Relaxed point defects in CuHgTeBr (Pmma)

Each is one defect in a periodic cell, named by the atoms that it adds and removes. Nearby atoms may have rearranged, and its site needn't be the most stable one. Unless it was free, the lattice is the bulk crystal's, which may come from another functional.

One interstitial H atom (Br12Cu12HHg12Te12, charge +1), loosely relaxed in r2SCAN:
49
Lattice="0 0 9.9515 10.486 0 0 0 13.6342 0" pbc="T T T"
Hg 10.485 2.346 0.018
Hg 0.01 11.292 0.026
Br 2.582 4.512 0.66
Br 2.575 9.131 0.669
Br 2.491 0 0.828
Te 5.159 2.261 2.634
Te 5.163 11.355 2.631
Cu 0.947 0.001 2.702
Te 0.029 2.405 2.716
Te 0.035 6.819 2.68
Te 5.162 6.809 2.664
Te 0.025 11.233 2.729
Cu 4.022 4.534 2.791
Cu 1.368 4.646 2.834
Cu 1.37 8.989 2.845
Cu 4.027 9.084 2.793
Cu 4.058 13.622 2.856
Hg 7.814 2.316 3.028
Hg 7.835 6.816 2.979
Hg 7.813 11.314 3.04
H 10.119 13.595 3.333
Br 2.543 -0.001 4.778
Br 2.676 4.536 4.871
Br 2.68 9.099 4.876
Br 7.88 4.562 5.122
Br 7.888 9.07 5.121
Br 7.936 13.629 5.112
Hg 2.662 2.23 7.022
Hg 2.664 11.409 7.023
Hg 2.642 6.817 7.055
Cu 6.548 0.014 7.173
Te 5.352 2.275 7.235
Cu 9.265 4.534 7.165
Cu 6.501 4.569 7.162
Cu 6.508 9.1 7.157
Cu 9.273 9.091 7.165
Te 5.354 11.387 7.231
Cu 9.281 13.627 7.198
Te 10.456 2.266 7.305
Te 5.331 6.835 7.28
Te 10.438 6.811 7.273
Te 10.459 11.358 7.311
Br 7.907 0.001 9.339
Br 7.884 4.531 9.317
Br 7.888 9.111 9.314
Hg 5.353 2.276 9.912
Hg 5.284 6.816 9.945
Hg 10.471 6.817 9.948
Hg 5.36 11.36 9.91

One interstitial H atom (Br12Cu12HHg12Te12, charge -1), loosely relaxed in r2SCAN:
49
Lattice="0 0 9.9515 10.486 0 0 0 13.6342 0" pbc="T T T"
Hg 5.152 11.499 0.049
Hg 0.019 2.153 0.081
Hg 5.19 2.175 0.087
Br 2.644 4.601 0.592
Br 2.639 9.156 0.632
Cu 1.412 0.035 2.218
H 2.745 0.858 2.187
Te 0.06 6.853 2.634
Te 0.094 11.492 2.634
Cu 1.226 4.545 2.688
Te 5.15 6.874 2.664
Cu 1.233 9.156 2.725
Te 5.097 11.55 2.726
Te 0.102 2.238 2.764
Te 5.179 2.287 2.761
Hg 7.885 2.45 2.815
Cu 3.986 4.568 2.776
Cu 4.042 9.199 2.786
Hg 7.848 6.856 2.93
Hg 7.839 11.629 2.916
Cu 3.816 0.111 3.101
Br 2.573 4.567 4.792
Br 2.592 9.095 4.78
Br 7.774 9.157 5.048
Br 7.84 0.089 5.145
Br 7.833 4.585 5.142
Br 2.56 13.584 5.197
Hg 2.589 6.804 6.918
Cu 9.169 8.992 7.076
Hg 2.576 11.429 7.148
Hg 2.585 2.123 7.163
Cu 6.457 4.515 7.186
Cu 9.192 4.483 7.206
Te 10.384 6.757 7.22
Cu 6.483 9.055 7.168
Te 10.34 11.248 7.239
Cu 6.446 13.59 7.168
Cu 9.221 13.56 7.185
Te 5.275 6.801 7.253
Te 5.296 11.302 7.327
Te 10.36 2.234 7.353
Te 5.292 2.253 7.357
Br 7.86 8.984 9.305
Br 7.823 4.59 9.354
Br 7.834 13.6 9.365
Br 2.49 13.504 9.481
Hg 5.209 6.839 9.933
Hg 10.43 6.825 9.904
Hg 10.394 11.345 9.909

One interstitial H atom (Br12Cu12HHg12Te12, atomic moments summing to 0.8 μB), loosely relaxed in r2SCAN:
49
Lattice="0 0 9.9515 10.486 0 0 0 13.6342 0" pbc="T T T"
Hg 5.199 2.226 0.03
Hg 10.466 2.265 0.009
Hg 5.11 11.474 0.08
Br 2.653 4.548 0.62
Br 2.65 9.147 0.65
Cu 1.519 0.07 2.201
H 2.782 0.986 2.382
Te 0.081 6.874 2.621
Te 0.081 11.489 2.579
Te 0.136 2.269 2.685
Te 5.235 2.353 2.706
Cu 1.256 4.59 2.738
Te 5.178 6.898 2.65
Cu 4.007 4.624 2.781
Cu 1.243 9.18 2.754
Cu 4.011 9.191 2.814
Te 5.143 11.517 2.763
Hg 7.929 2.289 2.9
Hg 7.871 6.846 2.92
Hg 7.861 11.589 2.958
Cu 3.956 0.175 3.109
Br 2.617 4.521 4.805
Br 2.592 9.104 4.812
Br 2.477 13.496 5.013
Br 7.813 4.538 5.113
Br 7.749 9.152 5.052
Br 7.81 0.057 5.161
Hg 2.581 6.792 6.94
Hg 2.569 2.169 7.074
Cu 9.144 9 7.073
Hg 2.555 11.357 7.109
Cu 6.44 4.513 7.17
Cu 9.187 4.497 7.168
Te 5.267 6.795 7.246
Te 10.373 6.766 7.212
Cu 6.438 9.072 7.158
Te 10.33 11.262 7.197
Cu 6.429 13.588 7.207
Cu 9.211 13.569 7.209
Te 5.26 2.24 7.309
Te 10.36 2.229 7.293
Te 5.255 11.321 7.365
Br 7.818 4.536 9.314
Br 7.837 9.002 9.284
Br 7.828 13.632 9.356
Br 2.435 13.413 9.817
Hg 10.431 6.833 9.891
Hg 5.21 6.851 9.922
Hg 10.332 11.291 9.865
